Relaxed structures from a DFT study of these cases:
- the reaction Sn(SCH3)3* + F* → Sn vacancy + SnF(SCH3)3(g) at a top Sn atom (originally bonded to 6 F) on SnF4(001)
- the reaction Sn(SCH3)2* + F* + CH3SH(g) → Sn(SCH3)3* + HF(g) at a top Sn atom (originally bonded to 6 F) on SnF4(001)
- the etch reaction SnF4(s) + 3 CH3SH(g) → SnF(SCH3)3(g) + 3 HF(g) of bulk SnF4 (I4/mmm)
- the reaction Sn* + 4 F* + 3 CH3SH(g) → Sn vacancy + SnF(SCH3)3(g) + 3 HF(g) at a top Sn atom (originally bonded to 6 F) on SnF4(001)
- the reaction Sn* + 4 F* → Sn vacancy + SnF4(g) at a top Sn atom (originally bonded to 6 F) on SnF4(001)
- a top Sn atom (originally bonded to 6 F) carrying 2 SCH3 (the surface has 2 F fewer) on SnF4(001)
- a top Sn atom (originally bonded to 6 F) carrying 3 SCH3 (the surface has 3 F fewer) on SnF4(001)

They can include metastable forms and reference structures, such as a clean host or a free molecule. Learned potentials proposed many of the starting structures, and made any amorphous part.

A slab (C2F118H6S2Sn30), relaxed in r2SCAN+rVV10 with the first 40 atoms held:
158
Lattice="12.8433 0 0 0.0001 12.8432 0 0 0 30" pbc="T T F"
F 6.421 -0.001 6
F 2.568 1.284 6
F 11.558 2.568 6
F 7.705 3.852 6
F 3.853 5.136 6
F 0 6.421 6
F 8.99 7.705 6
F 5.137 8.99 6
F 1.284 10.274 6
F 10.274 11.558 6
Sn 6.421 -0.001 7.871
F 4.495 0.642 7.851
F 10.916 0.641 7.852
Sn 2.568 1.284 7.872
F 0.641 1.926 7.852
F 7.064 1.926 7.851
Sn 11.558 2.568 7.872
F 3.21 3.21 7.852
F 9.632 3.211 7.852
Sn 7.705 3.852 7.872
F 5.779 4.495 7.852
F 12.201 4.494 7.852
Sn 3.852 5.137 7.872
F 1.926 5.779 7.852
F 8.348 5.779 7.852
Sn -0.001 6.421 7.871
F 4.495 7.063 7.851
F 10.916 7.063 7.852
Sn 8.99 7.705 7.872
F 0.642 8.347 7.852
F 7.063 8.348 7.852
Sn 5.137 8.989 7.872
F 3.21 9.632 7.852
F 9.633 9.632 7.852
Sn 1.284 10.274 7.872
F 5.779 10.916 7.852
F 12.201 10.916 7.852
Sn 10.274 11.558 7.872
F 1.927 12.2 7.852
F 8.348 12.2 7.852
F 0.014 0.017 9.785
F 6.423 -0.001 9.76
F 2.567 1.283 9.762
F 8.971 1.268 9.805
F 11.558 2.567 9.762
F 1.287 3.832 9.797
F 7.696 3.848 9.76
F 3.85 5.132 9.761
F 10.271 5.148 9.792
F 0.005 6.418 9.761
F 6.417 6.422 9.81
F 2.58 7.718 9.809
F 8.983 7.709 9.761
F 5.142 8.996 9.761
F 11.56 8.979 9.785
F 1.293 10.279 9.761
F 7.691 10.295 9.828
F 10.274 11.559 9.762
F 5.128 2.55 9.871
F 3.87 11.573 9.889
F 9.587 3.232 11.648
F 12.243 10.896 11.643
F 10.915 0.644 11.668
Sn 8.988 1.292 11.693
F 0.652 1.923 11.747
F 7.049 1.891 11.75
F 3.197 3.184 11.735
Sn 1.284 3.858 11.685
F 5.782 4.496 11.705
F 12.2 4.503 11.67
Sn 10.272 5.138 11.682
F 1.936 5.782 11.669
F 8.347 5.785 11.696
Sn 6.42 6.421 11.7
F 4.498 7.07 11.711
F 10.918 7.062 11.684
Sn 2.571 7.711 11.699
F 0.644 8.344 11.689
F 7.047 8.352 11.702
Sn 11.56 8.988 11.675
F 3.226 9.629 11.721
F 9.63 9.618 11.67
Sn 7.706 10.274 11.716
F 1.934 12.226 11.73
Sn -0.001 12.838 11.673
F 4.523 0.635 11.795
Sn 5.134 2.568 11.762
F 5.792 10.949 11.783
Sn 3.854 11.563 11.781
F 8.318 12.214 11.76
F 11.416 2.653 13.53
F 10.371 11.477 13.508
F 9.01 1.331 13.579
F 5.151 2.642 13.649
F 1.281 3.923 13.571
F 3.842 5.14 13.635
F 10.266 5.154 13.574
F 0.008 6.417 13.627
F 6.424 6.41 13.592
F 2.567 7.692 13.59
F 8.983 7.712 13.625
F 11.566 8.968 13.566
F 7.728 10.237 13.604
F 12.809 12.786 13.557
F 7.706 3.833 13.658
F 5.148 8.999 13.698
F 1.329 10.244 13.65
F 3.818 11.512 13.67
F 2.727 1.214 13.806
F 6.196 0.075 14.105
F 0.574 1.972 15.128
F 8.483 12.254 15.273
F 10.965 0.621 15.422
Sn 11.534 2.569 15.416
Sn 10.334 11.532 15.399
Sn 7.702 3.876 15.545
F 12.159 4.497 15.537
Sn 3.838 5.135 15.523
F 8.403 5.773 15.531
Sn 12.839 6.411 15.514
F 4.443 7.063 15.548
F 10.936 7.105 15.521
Sn 9.002 7.711 15.513
F 9.594 9.645 15.541
Sn 1.306 10.249 15.54
F 12.195 10.767 15.509
F 3.176 3.236 15.614
F 9.613 3.206 15.616
F 5.776 4.513 15.567
F 1.914 5.757 15.592
F 7.051 8.242 15.595
F 0.711 8.307 15.556
Sn 5.155 8.966 15.587
F 3.258 9.702 15.624
F 1.693 12.228 15.623
Sn 2.424 1.313 15.686
F 7.107 1.971 15.784
F 5.933 10.804 15.75
Sn 6.588 12.783 15.964
S 4.306 0.409 16.97
F 11.586 2.466 17.291
F 10.373 11.598 17.281
F 1.659 1.691 17.4
F 7.671 3.998 17.43
F 3.895 5.121 17.405
F 12.801 6.401 17.389
F 9.035 7.7 17.389
F 1.283 10.218 17.417
H 5.176 2.627 17.533
F 5.108 8.864 17.463
H 9.36 0.895 17.694
C 4.662 1.831 18.064
S 7.37 12.405 18.182
C 8.562 0.92 18.43
H 3.707 2.177 18.449
H 8.071 1.889 18.452
H 5.284 1.435 18.863
H 9.003 0.71 19.404

A slab (C2F118H6S2Sn30), relaxed in r2SCAN+rVV10 with the first 40 atoms held:
158
Lattice="12.8433 0 0 0.0001 12.8432 0 0 0 30" pbc="T T F"
F 6.421 -0.001 6
F 2.568 1.284 6
F 11.558 2.568 6
F 7.705 3.852 6
F 3.853 5.136 6
F 0 6.421 6
F 8.99 7.705 6
F 5.137 8.99 6
F 1.284 10.274 6
F 10.274 11.558 6
Sn 6.421 -0.001 7.871
F 4.495 0.642 7.851
F 10.916 0.641 7.852
Sn 2.568 1.284 7.872
F 0.641 1.926 7.852
F 7.064 1.926 7.851
Sn 11.558 2.568 7.872
F 3.21 3.21 7.852
F 9.632 3.211 7.852
Sn 7.705 3.852 7.872
F 5.779 4.495 7.852
F 12.201 4.494 7.852
Sn 3.852 5.137 7.872
F 1.926 5.779 7.852
F 8.348 5.779 7.852
Sn -0.001 6.421 7.871
F 4.495 7.063 7.851
F 10.916 7.063 7.852
Sn 8.99 7.705 7.872
F 0.642 8.347 7.852
F 7.063 8.348 7.852
Sn 5.137 8.989 7.872
F 3.21 9.632 7.852
F 9.633 9.632 7.852
Sn 1.284 10.274 7.872
F 5.779 10.916 7.852
F 12.201 10.916 7.852
Sn 10.274 11.558 7.872
F 1.927 12.2 7.852
F 8.348 12.2 7.852
F 0 0.004 9.81
F 2.574 1.278 9.761
F 11.553 2.57 9.762
F 1.297 3.841 9.81
F 7.704 3.854 9.762
F 3.858 5.128 9.76
F 10.253 5.134 9.797
F 6.439 6.407 9.784
F 12.839 6.415 9.76
F 2.555 7.704 9.786
F 8.988 7.706 9.762
F 5.137 8.989 9.762
F 11.569 8.993 9.793
F 1.287 10.281 9.761
F 7.689 10.294 9.806
F 3.874 11.573 9.828
F 10.27 11.567 9.76
F 6.421 12.841 9.76
F 8.972 1.292 9.871
F 5.15 2.55 9.888
F 4.474 7.021 11.641
F 9.653 9.678 11.647
Sn -0.001 0.001 11.7
F 10.917 0.639 11.705
F 0.647 1.923 11.71
F 3.207 3.194 11.721
F 9.606 3.224 11.733
Sn 1.288 3.85 11.7
F 5.803 4.487 11.728
F 12.204 4.484 11.668
Sn 10.28 5.137 11.685
F 1.921 5.777 11.689
F 8.345 5.77 11.748
Sn 6.416 6.422 11.671
F 10.925 7.064 11.67
Sn 2.566 7.704 11.676
F 0.639 8.346 11.684
F 7.065 8.349 11.668
Sn 11.559 8.992 11.683
F 3.195 9.634 11.669
Sn 7.713 10.276 11.694
F 12.206 10.917 11.696
Sn 3.852 11.557 11.717
F 1.93 12.217 11.702
F 8.312 12.216 11.749
F 4.527 0.629 11.784
Sn 8.989 1.287 11.762
F 7.055 1.896 11.793
Sn 5.141 2.567 11.78
F 5.792 10.946 11.761
F 9.077 7.852 13.53
F 5.053 8.893 13.509
F 9.063 1.269 13.649
F 11.563 2.577 13.637
F 1.269 3.853 13.592
F 3.815 5.094 13.649
F 10.346 5.139 13.571
F 12.841 6.411 13.63
F 6.361 6.456 13.555
F 2.545 7.699 13.566
F 11.576 8.998 13.575
F 1.289 10.28 13.629
F 7.751 10.255 13.58
F 3.814 11.535 13.604
F 12.831 12.838 13.592
F 2.571 1.273 13.7
F 5.089 2.604 13.669
F 10.253 11.556 13.66
F 7.636 3.693 13.798
F 6.494 0.224 14.105
F 8.392 5.847 15.117
F 5.831 10.78 15.275
Sn 8.99 7.728 15.415
F 7.042 8.297 15.419
Sn 5.109 8.93 15.4
Sn 11.552 2.581 15.525
Sn 3.827 5.114 15.539
Sn 12.831 6.423 15.518
F 4.341 7.07 15.511
F 10.918 7.103 15.536
F 0.68 8.328 15.526
F 3.222 9.669 15.544
Sn 1.287 10.262 15.517
F 12.193 10.862 15.534
Sn 10.295 11.561 15.547
F 10.932 0.644 15.567
Sn 2.542 1.266 15.589
F 0.637 1.974 15.556
F 3.278 3.163 15.621
F 9.654 3.244 15.61
F 12.179 4.504 15.594
F 5.806 4.732 15.611
F 1.885 5.71 15.565
F 9.626 9.65 15.621
F 1.818 12.213 15.6
F 4.38 0.486 15.747
Sn 7.733 3.998 15.678
F 8.39 12.156 15.783
Sn 6.36 12.677 15.964
S 6.821 2.121 16.962
F 8.884 7.669 17.29
F 5.179 8.89 17.282
F 11.532 2.525 17.407
F 8.111 4.767 17.391
F 3.807 5.132 17.416
F 12.82 6.46 17.393
F 1.277 10.228 17.392
F 10.416 11.595 17.432
F 2.446 1.315 17.465
H 9.032 1.249 17.557
H 7.333 9.918 17.675
C 8.235 1.777 18.072
S 5.984 11.891 18.181
H 8.583 2.738 18.441
C 7.346 10.704 18.424
H 8.311 11.201 18.461
H 7.829 1.172 18.879
H 7.131 10.244 19.388

A slab (C2F118H6S2Sn30), relaxed in r2SCAN+rVV10 with the first 40 atoms held:
158
Lattice="12.8433 0 0 0.0001 12.8432 0 0 0 30" pbc="T T F"
F 6.421 -0.001 6
F 2.568 1.284 6
F 11.558 2.568 6
F 7.705 3.852 6
F 3.853 5.136 6
F 0 6.421 6
F 8.99 7.705 6
F 5.137 8.99 6
F 1.284 10.274 6
F 10.274 11.558 6
Sn 6.421 -0.001 7.871
F 4.495 0.642 7.851
F 10.916 0.641 7.852
Sn 2.568 1.284 7.872
F 0.641 1.926 7.852
F 7.064 1.926 7.851
Sn 11.558 2.568 7.872
F 3.21 3.21 7.852
F 9.632 3.211 7.852
Sn 7.705 3.852 7.872
F 5.779 4.495 7.852
F 12.201 4.494 7.852
Sn 3.852 5.137 7.872
F 1.926 5.779 7.852
F 8.348 5.779 7.852
Sn -0.001 6.421 7.871
F 4.495 7.063 7.851
F 10.916 7.063 7.852
Sn 8.99 7.705 7.872
F 0.642 8.347 7.852
F 7.063 8.348 7.852
Sn 5.137 8.989 7.872
F 3.21 9.632 7.852
F 9.633 9.632 7.852
Sn 1.284 10.274 7.872
F 5.779 10.916 7.852
F 12.201 10.916 7.852
Sn 10.274 11.558 7.872
F 1.927 12.2 7.852
F 8.348 12.2 7.852
F 0.012 0.02 9.785
F 6.424 -0.001 9.76
F 2.567 1.283 9.762
F 8.969 1.268 9.81
F 11.556 2.568 9.762
F 1.287 3.83 9.796
F 7.696 3.847 9.76
F 3.85 5.131 9.761
F 10.267 5.149 9.796
F 0.005 6.417 9.76
F 6.415 6.415 9.817
F 2.579 7.712 9.801
F 8.982 7.708 9.761
F 5.143 8.995 9.761
F 11.557 8.978 9.789
F 1.293 10.279 9.761
F 7.697 10.295 9.825
F 10.274 11.561 9.762
F 5.13 2.552 9.886
F 3.871 11.574 9.868
F 12.24 10.898 11.637
F 10.917 0.646 11.673
Sn 8.987 1.292 11.698
F 0.652 1.923 11.748
F 3.196 3.19 11.739
F 9.581 3.234 11.654
Sn 1.281 3.859 11.684
F 5.782 4.492 11.723
F 12.198 4.507 11.666
Sn 10.271 5.139 11.687
F 1.941 5.781 11.669
F 8.344 5.781 11.704
Sn 6.419 6.419 11.708
F 4.494 7.059 11.71
F 10.913 7.065 11.688
Sn 2.57 7.708 11.691
F 0.641 8.337 11.681
F 7.052 8.348 11.695
Sn 11.56 8.989 11.679
F 3.227 9.625 11.698
F 9.63 9.617 11.676
Sn 7.707 10.272 11.714
F 1.937 12.229 11.717
Sn 0 12.838 11.672
F 4.522 0.631 11.79
F 7.047 1.892 11.762
Sn 5.13 2.566 11.778
F 5.794 10.949 11.768
Sn 3.855 11.559 11.759
F 8.321 12.212 11.764
F 11.421 2.663 13.53
F 10.386 11.477 13.508
F 9.015 1.332 13.582
F 1.27 3.935 13.568
F 10.263 5.159 13.578
F 0.006 6.429 13.628
F 6.427 6.419 13.6
F 2.57 7.7 13.583
F 8.98 7.713 13.637
F 11.569 8.975 13.57
F 1.305 10.232 13.611
F 7.719 10.235 13.602
F 3.818 11.485 13.645
F 12.83 12.782 13.558
F 5.135 2.63 13.667
F 7.688 3.834 13.695
F 3.859 5.128 13.67
F 5.165 8.977 13.669
F 2.746 1.242 13.802
F 6.194 0.098 14.092
F 0.572 1.949 15.117
F 8.465 12.21 15.241
F 10.924 0.645 15.411
Sn 11.542 2.576 15.416
Sn 10.331 11.543 15.398
F 12.228 4.484 15.541
Sn 0.002 6.414 15.516
F 10.915 7.037 15.53
Sn 9.006 7.71 15.524
F 9.67 9.627 15.542
Sn 1.308 10.247 15.5
F 12.237 10.879 15.517
F 2.987 3.306 15.642
F 9.652 3.293 15.614
Sn 7.704 3.866 15.583
F 5.743 4.403 15.623
Sn 3.839 5.127 15.558
F 8.311 5.805 15.552
F 1.953 5.879 15.581
F 4.555 7.025 15.56
F 0.612 8.348 15.562
F 7.086 8.36 15.616
Sn 5.153 8.957 15.558
F 3.217 9.575 15.57
F 1.896 12.172 15.576
Sn 2.429 1.318 15.68
F 5.754 10.863 15.719
F 7.25 1.918 15.792
Sn 6.58 12.775 15.949
S 4.476 0.919 16.975
F 11.605 2.461 17.29
F 10.373 11.617 17.279
F 1.573 1.44 17.389
F 3.867 5.161 17.436
F 12.815 6.407 17.391
F 9.042 7.71 17.399
F 5.081 8.921 17.44
F 1.337 10.256 17.383
F 7.718 3.984 17.464
H 3.837 11.458 17.509
H 9.252 0.917 17.747
C 3.89 12.399 18.048
S 7.369 12.247 18.134
H 2.908 12.694 18.411
C 8.448 0.837 18.473
H 7.88 1.761 18.54
H 4.608 12.332 18.861
H 8.892 0.608 19.441

A slab (C3F117H9S3Sn30), relaxed in r2SCAN+rVV10 with the first 40 atoms held:
162
Lattice="12.8433 0 0 0.0001 12.8432 0 0 0 30" pbc="T T F"
F 6.421 -0.001 6
F 2.568 1.284 6
F 11.558 2.568 6
F 7.705 3.852 6
F 3.853 5.136 6
F 0 6.421 6
F 8.99 7.705 6
F 5.137 8.99 6
F 1.284 10.274 6
F 10.274 11.558 6
Sn 6.421 -0.001 7.871
F 4.495 0.642 7.851
F 10.916 0.641 7.852
Sn 2.568 1.284 7.872
F 0.641 1.926 7.852
F 7.064 1.926 7.851
Sn 11.558 2.568 7.872
F 3.21 3.21 7.852
F 9.632 3.211 7.852
Sn 7.705 3.852 7.872
F 5.779 4.495 7.852
F 12.201 4.494 7.852
Sn 3.852 5.137 7.872
F 1.926 5.779 7.852
F 8.348 5.779 7.852
Sn -0.001 6.421 7.871
F 4.495 7.063 7.851
F 10.916 7.063 7.852
Sn 8.99 7.705 7.872
F 0.642 8.347 7.852
F 7.063 8.348 7.852
Sn 5.137 8.989 7.872
F 3.21 9.632 7.852
F 9.633 9.632 7.852
Sn 1.284 10.274 7.872
F 5.779 10.916 7.852
F 12.201 10.916 7.852
Sn 10.274 11.558 7.872
F 1.927 12.2 7.852
F 8.348 12.2 7.852
F 6.42 0.001 9.76
F 2.572 1.277 9.761
F 8.974 1.281 9.801
F 11.559 2.566 9.761
F 1.29 3.83 9.791
F 7.694 3.851 9.762
F 3.853 5.131 9.762
F 10.271 5.146 9.792
F 0.005 6.423 9.76
F 6.409 6.423 9.794
F 2.586 7.707 9.78
F 8.981 7.711 9.761
F 5.137 8.992 9.762
F 11.555 8.991 9.796
F 1.296 10.276 9.762
F 7.689 10.288 9.84
F 10.273 11.563 9.762
F 0.019 12.84 9.799
F 5.132 2.547 9.863
F 3.871 11.57 9.887
F 10.922 0.648 11.669
Sn 8.994 1.288 11.69
F 0.644 1.919 11.721
F 7.054 1.892 11.748
F 3.19 3.154 11.72
F 9.612 3.223 11.668
Sn 1.28 3.848 11.68
F 5.771 4.498 11.717
F 12.196 4.506 11.663
Sn 10.274 5.141 11.683
F 1.923 5.77 11.655
F 8.353 5.793 11.673
Sn 6.425 6.423 11.682
F 4.496 7.056 11.731
F 10.918 7.068 11.691
Sn 2.566 7.698 11.668
F 0.643 8.351 11.672
F 7.036 8.362 11.708
Sn 11.56 8.99 11.687
F 3.231 9.615 11.716
F 9.638 9.636 11.69
Sn 7.709 10.276 11.731
F 12.228 10.906 11.68
F 1.939 12.23 11.747
F 8.322 12.214 11.736
Sn 0.001 12.838 11.688
F 4.526 0.626 11.818
Sn 5.134 2.564 11.753
F 5.796 10.957 11.795
Sn 3.854 11.55 11.777
F 2.535 7.663 13.549
F 9.016 1.273 13.573
F 5.193 2.596 13.642
F 11.429 2.65 13.635
F 1.191 3.875 13.561
F 7.768 3.857 13.647
F 3.706 4.955 13.634
F 10.273 5.174 13.572
F 6.473 6.428 13.566
F 11.566 8.999 13.576
F 7.757 10.276 13.616
F 10.352 11.562 13.624
F 12.824 12.839 13.574
F 0.008 6.476 13.695
F 8.983 7.742 13.675
F 1.319 10.252 13.688
F 3.806 11.505 13.664
F 5.161 9.112 13.821
F 2.721 1.362 13.888
F 6.168 0.013 14.429
F 4.556 6.936 15.279
F 0.499 1.812 15.409
F 5.751 4.528 15.411
Sn 11.518 2.649 15.521
Sn 7.688 3.923 15.532
Sn 3.772 5.098 15.517
Sn 10.344 11.587 15.512
F 10.767 0.744 15.573
F 12.34 4.508 15.588
F 8.237 5.872 15.613
Sn 12.836 6.49 15.582
F 10.857 6.964 15.593
Sn 8.985 7.765 15.563
F 9.807 9.622 15.59
Sn 1.339 10.294 15.576
F 12.305 11.069 15.593
F 8.398 12.039 15.572
F 2.018 12.214 15.578
F 7.642 1.914 15.702
F 9.698 3.551 15.707
F 1.985 6.088 15.66
F 0.384 8.484 15.681
F 7.1 8.512 15.653
Sn 5.063 8.863 15.705
F 2.997 9.13 15.661
Sn 2.464 1.387 15.774
F 2.533 3.497 15.774
Sn 6.656 0.138 16.279
S 4.764 1.865 16.575
S 4.89 11.161 16.625
F 11.568 2.584 17.402
F 7.465 3.957 17.413
F 3.981 5.116 17.389
F 9.008 7.776 17.442
F 10.407 11.593 17.398
F 12.806 6.435 17.459
F 5.068 8.173 17.483
F 1.434 10.376 17.458
F 1.873 1.226 17.581
H 9.644 0.891 17.9
C 4.522 2.167 18.353
H 8.549 2.247 18.359
H 3.743 2.917 18.448
C 4.81 10.827 18.415
S 7.438 0.082 18.532
C 8.856 1.226 18.564
H 3.938 10.199 18.582
H 5.47 2.565 18.71
H 5.712 10.338 18.765
H 4.25 1.257 18.877
H 4.672 11.791 18.9
H 9.223 1.155 19.588

A slab (C3F117H9S3Sn30), relaxed in r2SCAN+rVV10 with the first 40 atoms held:
162
Lattice="12.8433 0 0 0.0001 12.8432 0 0 0 30" pbc="T T F"
F 6.421 -0.001 6
F 2.568 1.284 6
F 11.558 2.568 6
F 7.705 3.852 6
F 3.853 5.136 6
F 0 6.421 6
F 8.99 7.705 6
F 5.137 8.99 6
F 1.284 10.274 6
F 10.274 11.558 6
Sn 6.421 -0.001 7.871
F 4.495 0.642 7.851
F 10.916 0.641 7.852
Sn 2.568 1.284 7.872
F 0.641 1.926 7.852
F 7.064 1.926 7.851
Sn 11.558 2.568 7.872
F 3.21 3.21 7.852
F 9.632 3.211 7.852
Sn 7.705 3.852 7.872
F 5.779 4.495 7.852
F 12.201 4.494 7.852
Sn 3.852 5.137 7.872
F 1.926 5.779 7.852
F 8.348 5.779 7.852
Sn -0.001 6.421 7.871
F 4.495 7.063 7.851
F 10.916 7.063 7.852
Sn 8.99 7.705 7.872
F 0.642 8.347 7.852
F 7.063 8.348 7.852
Sn 5.137 8.989 7.872
F 3.21 9.632 7.852
F 9.633 9.632 7.852
Sn 1.284 10.274 7.872
F 5.779 10.916 7.852
F 12.201 10.916 7.852
Sn 10.274 11.558 7.872
F 1.927 12.2 7.852
F 8.348 12.2 7.852
F 0.011 0.01 9.799
F 2.568 1.277 9.761
F 8.978 1.268 9.799
F 11.562 2.566 9.762
F 1.292 3.83 9.791
F 7.697 3.852 9.761
F 3.852 5.133 9.762
F 10.28 5.149 9.775
F 0.004 6.421 9.761
F 6.409 6.447 9.787
F 2.586 7.713 9.792
F 8.98 7.713 9.761
F 5.139 8.994 9.762
F 11.546 8.992 9.794
F 1.293 10.279 9.761
F 10.27 11.557 9.762
F 6.424 12.841 9.76
F 5.12 2.535 9.851
F 7.684 10.282 9.878
F 3.88 11.569 9.897
F 9.61 3.225 11.639
F 10.915 0.633 11.671
Sn 8.994 1.291 11.688
F 0.656 1.922 11.747
F 7.055 1.892 11.731
Sn 5.135 2.567 11.741
F 3.187 3.143 11.727
Sn 1.286 3.856 11.679
F 5.775 4.493 11.657
F 12.2 4.496 11.664
Sn 10.274 5.14 11.666
F 1.936 5.778 11.655
F 8.354 5.8 11.657
Sn 6.42 6.419 11.675
F 4.498 7.081 11.737
F 10.908 7.069 11.684
Sn 2.565 7.709 11.681
F 0.642 8.359 11.665
Sn 11.557 8.991 11.684
F 3.243 9.616 11.726
F 9.63 9.627 11.713
F 12.223 10.907 11.676
F 1.933 12.232 11.726
Sn 0 12.84 11.688
F 4.546 0.624 11.818
F 7.027 8.359 11.751
Sn 7.703 10.276 11.769
F 5.794 10.957 11.827
Sn 3.851 11.558 11.788
F 8.312 12.218 11.762
F 8.995 1.32 13.572
F 5.206 2.621 13.625
F 11.428 2.575 13.562
F 1.26 3.918 13.563
F 7.771 3.895 13.614
F 3.804 5.015 13.596
F 10.281 5.147 13.554
F 6.427 6.346 13.557
F 12.831 6.452 13.623
F 2.515 7.698 13.567
F 11.573 8.985 13.573
F 10.325 11.565 13.604
F 12.835 12.805 13.574
F 8.93 7.695 13.66
F 1.322 10.248 13.704
F 7.769 10.293 13.659
F 3.765 11.507 13.666
F 2.831 1.205 13.936
F 5.275 9.154 13.915
F 6.059 12.568 14.672
F 0.644 2.007 15.178
F 4.351 7.061 15.269
Sn 11.578 2.554 15.446
Sn 7.729 3.887 15.501
F 12.108 4.518 15.481
F 5.816 4.585 15.521
Sn 3.847 5.138 15.481
Sn 12.83 6.416 15.51
Sn 8.969 7.699 15.548
F 9.618 9.628 15.478
Sn 10.328 11.537 15.492
F 11.129 0.572 15.604
F 7.017 2.023 15.604
F 9.609 3.087 15.625
F 1.892 5.704 15.569
F 8.639 5.691 15.62
F 10.935 7.16 15.565
F 0.743 8.298 15.6
Sn 1.334 10.246 15.591
F 12.209 10.794 15.574
F 8.596 12.544 15.579
F 3.22 3.229 15.725
F 6.944 7.733 15.683
F 3.303 9.762 15.717
F 1.766 12.221 15.704
Sn 2.476 1.302 15.8
Sn 5.172 8.861 15.793
Sn 6.703 0.12 16.433
S 6.782 10.431 16.799
S 4.325 0.553 17.288
F 11.672 2.593 17.324
F 7.642 3.952 17.391
F 3.947 5.232 17.36
F 12.797 6.361 17.386
F 8.998 7.834 17.428
F 10.28 11.432 17.38
F 1.609 1.632 17.475
F 4.697 8.249 17.537
F 1.27 10.213 17.47
H 5.153 2.79 17.825
H 9.84 0.767 17.857
H 9.09 2.39 18.108
C 4.496 2.07 18.304
H 3.498 2.475 18.442
C 9.178 1.371 18.465
S 7.541 0.603 18.628
C 6.691 10.03 18.571
H 6.859 8.961 18.663
H 5.727 10.307 18.986
H 7.504 10.588 19.031
H 4.918 1.755 19.254
H 9.568 1.379 19.483

A slab (C3F117H9S3Sn30), relaxed in r2SCAN+rVV10 with the first 40 atoms held:
162
Lattice="12.8433 0 0 0.0001 12.8432 0 0 0 30" pbc="T T F"
F 6.421 -0.001 6
F 2.568 1.284 6
F 11.558 2.568 6
F 7.705 3.852 6
F 3.853 5.136 6
F 0 6.421 6
F 8.99 7.705 6
F 5.137 8.99 6
F 1.284 10.274 6
F 10.274 11.558 6
Sn 6.421 -0.001 7.871
F 4.495 0.642 7.851
F 10.916 0.641 7.852
Sn 2.568 1.284 7.872
F 0.641 1.926 7.852
F 7.064 1.926 7.851
Sn 11.558 2.568 7.872
F 3.21 3.21 7.852
F 9.632 3.211 7.852
Sn 7.705 3.852 7.872
F 5.779 4.495 7.852
F 12.201 4.494 7.852
Sn 3.852 5.137 7.872
F 1.926 5.779 7.852
F 8.348 5.779 7.852
Sn -0.001 6.421 7.871
F 4.495 7.063 7.851
F 10.916 7.063 7.852
Sn 8.99 7.705 7.872
F 0.642 8.347 7.852
F 7.063 8.348 7.852
Sn 5.137 8.989 7.872
F 3.21 9.632 7.852
F 9.633 9.632 7.852
Sn 1.284 10.274 7.872
F 5.779 10.916 7.852
F 12.201 10.916 7.852
Sn 10.274 11.558 7.872
F 1.927 12.2 7.852
F 8.348 12.2 7.852
F 0.008 0.014 9.797
F 6.421 -0.001 9.759
F 2.568 1.277 9.761
F 8.977 1.273 9.809
F 11.562 2.566 9.762
F 1.292 3.827 9.792
F 7.696 3.853 9.761
F 3.853 5.132 9.763
F 10.282 5.141 9.774
F 0.008 6.42 9.761
F 6.403 6.443 9.797
F 2.593 7.71 9.794
F 8.979 7.711 9.761
F 5.137 8.993 9.761
F 11.552 8.986 9.784
F 1.295 10.279 9.761
F 10.27 11.559 9.762
F 5.124 2.539 9.86
F 7.672 10.282 9.869
F 3.88 11.569 9.911
F 9.606 3.222 11.645
F 1.938 5.777 11.648
F 8.358 5.798 11.65
F 10.912 0.633 11.672
Sn 8.992 1.287 11.699
F 7.051 1.88 11.738
F 3.186 3.135 11.726
Sn 1.288 3.853 11.68
F 5.78 4.494 11.674
F 12.201 4.494 11.662
Sn 10.276 5.136 11.664
Sn 6.424 6.418 11.685
F 10.921 7.062 11.672
Sn 2.564 7.708 11.682
F 0.643 8.37 11.663
F 7.015 8.363 11.749
Sn 11.554 8.989 11.675
F 3.244 9.613 11.728
F 9.631 9.632 11.678
F 12.221 10.904 11.666
F 1.929 12.236 11.725
F 8.306 12.218 11.749
Sn 12.841 12.838 11.686
F 4.542 0.623 11.827
F 0.654 1.92 11.753
Sn 5.135 2.564 11.751
F 4.505 7.089 11.759
Sn 7.702 10.276 11.759
F 5.793 10.963 11.837
Sn 3.847 11.556 11.803
F 11.415 2.601 13.536
F 3.82 5.026 13.537
F 8.99 1.283 13.589
F 5.208 2.606 13.636
F 1.264 3.917 13.565
F 7.758 3.852 13.57
F 10.274 5.152 13.554
F 6.487 6.372 13.571
F 0.01 6.45 13.582
F 2.505 7.708 13.567
F 8.996 7.724 13.597
F 11.558 8.996 13.566
F 7.791 10.282 13.644
F 10.294 11.551 13.588
F 12.806 12.79 13.571
F 1.327 10.28 13.715
F 3.73 11.508 13.678
F 2.82 1.222 13.947
F 5.244 9.272 13.965
F 5.939 12.585 14.735
F 0.594 1.921 15.139
F 4.481 7.063 15.127
Sn 11.574 2.58 15.42
Sn 3.868 5.185 15.422
F 10.94 0.642 15.548
Sn 7.716 3.866 15.457
F 5.785 4.495 15.482
F 12.209 4.508 15.46
F 1.953 5.845 15.517
F 8.429 5.757 15.505
Sn 0.026 6.431 15.471
F 10.951 7.075 15.48
Sn 9.031 7.689 15.484
F 12.211 10.9 15.53
Sn 10.304 11.553 15.475
F 7.155 1.957 15.596
F 9.645 3.23 15.596
F 0.632 8.361 15.572
F 9.627 9.63 15.56
Sn 1.309 10.285 15.602
F 8.432 12.243 15.608
F 3.097 3.333 15.653
F 7.097 8.197 15.653
Sn 2.467 1.37 15.81
Sn 5.149 8.882 15.824
F 3.202 9.582 15.786
F 1.879 12.226 15.763
Sn 6.639 0.108 16.478
S 4.325 0.827 17.332
F 11.648 2.587 17.299
F 7.631 3.969 17.346
F 3.946 5.283 17.3
F 12.829 6.372 17.347
F 9.12 7.654 17.368
S 5.821 10.683 17.36
F 10.336 11.49 17.367
F 1.56 1.752 17.454
F 4.935 7.91 17.46
F 1.182 10.246 17.477
H 5.23 3.064 17.71
H 8.157 10.075 17.733
H 9.842 0.794 17.887
H 9.028 2.396 18.072
C 4.542 2.403 18.227
H 3.561 2.858 18.332
C 7.216 9.913 18.25
H 6.996 8.854 18.352
C 9.151 1.394 18.466
S 7.547 0.563 18.647
H 4.945 2.134 19.2
H 7.242 10.393 19.224
H 9.532 1.457 19.485
